Relaxed structures from a DFT study of an O vacancy holding one H in amorphous In-Ga oxide (In:Ga = 2:1)

They can include metastable forms and reference structures, such as a clean host or a free molecule. Learned potentials proposed many of the starting structures, and made any amorphous part.

A periodic cell (Ga24HIn48O107, charge +1), relaxed in HSE06:
180
Lattice="13.2072 0 0 0 13.2072 0 0 0 13.2072" pbc="T T T"
O 10.915 8.473 0.01
O 4.255 12.005 0.014
Ga 12.527 7.589 0.136
O 13.131 3.813 0.154
O 4.719 7.67 0.19
Ga 1.495 0.28 0.316
O 12.88 0.841 0.274
O 9.655 11.432 0.31
In 5.422 5.707 0.379
O 0.575 8.924 0.434
Ga 11.4 4.562 0.484
In 1.69 5.094 0.533
O 3.813 4.222 0.669
O 6.484 9.86 0.96
In 11.192 12.73 0.99
In 7.782 11.472 1.184
O 9.906 1.092 1.277
O 12.005 6.232 1.341
Ga 3.462 11.203 1.413
In 7.114 2.807 1.504
O 1.732 11.96 1.517
O 6.802 4.827 1.634
O 2.234 6.845 1.572
O 5.289 1.758 1.728
In 0.111 10.518 1.715
O 8.751 7.424 1.801
O 1.83 1.335 1.938
O 3.498 9.436 1.902
In 13.096 2.503 1.974
O 11.223 3.671 2.119
In 3.371 2.879 2.242
In 5.476 8.847 2.345
O 1.422 3.996 2.361
O 11.949 11.699 2.608
O 7.221 12.799 2.692
O 8.822 10.52 2.843
Ga 9.344 8.827 2.859
In 7.707 6.116 3.036
Ga 11.516 6.571 3.026
O 5.7 6.94 3.012
O 3.966 12.118 3.05
Ga 2.355 0.026 3.209
O 12.045 1.258 3.221
In 10.108 1.992 3.168
O 8.209 2.821 3.211
In 2.354 8.223 3.254
O 11.085 8.364 3.278
O 0.653 9.325 3.277
In 5.55 0.525 3.465
O 3.553 1.35 3.928
O 3.678 4.112 3.932
O 10.088 5.82 4.081
O 6.141 9.873 4.059
In 1.431 5.082 4.169
O 12.763 6.073 4.27
In 8.219 11.897 4.306
O 8.473 8.046 4.41
In 12.095 12.757 4.429
O 9.781 0.073 4.523
In 4.785 5.819 4.49
O 2.833 6.655 4.518
O 1.108 12.765 4.462
O 3.291 9.516 4.744
In 12.477 9.176 4.752
O 5.997 2.088 4.923
O 0.084 3.442 4.855
O 6.993 5.286 4.854
In 4.678 11.081 4.991
In 11.45 4.385 5.061
In 7.817 3.223 5.237
O 6.322 12.635 5.24
O 10.008 2.895 5.266
Ga 9.87 7.216 5.336
Ga 7.16 9.07 5.374
O 11.605 10.905 5.376
In 4.012 2.78 5.519
O 0.825 8.306 5.945
O 8.302 10.458 5.956
O 11.28 8.062 6.094
O 3.689 12.547 6.244
In 1.828 0.19 6.253
O 6.382 7.699 6.31
Ga 2.472 9.03 6.26
O 12.076 0.451 6.383
O 4.454 4.89 6.393
Ga 6.243 0.875 6.48
In 9.987 0.855 6.464
O 2.205 2.214 6.469
Ga 0.79 3.353 6.54
O 1.323 5.147 6.478
Ga 7.283 6.047 6.676
O 7.976 1.536 6.816
O 9.043 6.526 6.806
O 5.498 10.364 6.891
O 11.682 5.24 7.027
In 12.948 6.936 7.048
In 10.515 10.514 7.051
O 7.555 4.138 7.154
O 5.023 2.195 7.303
In 2.905 6.018 7.418
O 2.166 10.427 7.439
O 3.573 8.005 7.453
O 9.432 12.224 7.712
In 7.41 11.368 7.766
O 12.937 2.93 7.966
In 4.111 11.527 8.002
In 5.504 4.289 8.148
O 5.951 12.948 8.062
In 5.596 8.478 8.237
O 12.387 10.28 8.191
O 1.101 12.98 8.154
In 12.5 0.946 8.392
O 10.357 1.655 8.419
O 6.516 6.168 8.422
Ga 0.726 11.186 8.413
O 10.035 9.064 8.475
In 8.53 2.836 8.599
Ga 11.83 4.266 8.6
In 9.94 6.848 8.593
O 1.331 7.1 8.567
O 7.273 9.556 8.734
O 11.917 7.266 8.968
O 3.842 5.288 9.084
In 5.114 1.426 9.229
O 10.11 4.494 9.303
In 2.421 8.811 9.265
O 4.173 9.95 9.382
O 6.445 2.99 9.494
Ga 11.721 9.171 9.55
O 11.902 12.793 9.816
In 9.797 13.197 9.871
O 1.508 10.569 9.956
O 12.811 4.791 10.069
In 8.733 9.515 10.149
O 8.264 11.778 10.14
O 3.532 2.315 10.207
O 8.896 7.21 10.309
O 8.482 1.675 10.396
In 0.384 6.719 10.425
O 5.461 7.641 10.355
In 7.058 6.207 10.502
H 4.858 12.799 10.507
In 2.35 0.573 10.608
O 0.359 1.583 10.553
Ga 4.063 6.379 10.557
O 5.629 0.097 10.829
O 10.659 10.168 10.758
O 12.978 8.696 10.866
O 8.021 4.429 10.997
O 2.626 7.454 10.986
Ga 9.845 4.498 11.195
Ga 7.205 2.761 11.325
In 3.884 11.02 11.253
In 0.391 3.432 11.381
O 5.912 10.541 11.369
Ga 6.991 12.02 11.396
Ga 12.514 0.273 11.515
O 4.949 5.114 11.565
Ga 3.901 3.457 11.792
O 2.217 4.272 11.797
In 0.613 10.369 11.837
O 0.985 12.547 11.832
O 10.65 0.403 11.889
O 5.541 2.542 12.195
O 10.777 3.238 12.193
O 8.401 9.229 12.18
In 6.282 8.758 12.366
O 10.351 5.687 12.516
O 0.445 6.422 12.465
O 2.615 10.031 12.463
O 2.908 1.172 12.636
O 7.12 6.76 12.569
Ga 10.584 10.188 12.584
Ga 9.779 1.774 12.779
In 9.131 7.351 12.889
O 8.103 2.503 12.97
O 12.242 11.095 13.048
O 7.035 12.868 12.987
In 5.08 0.676 13.063
In 2.651 8.123 13.198
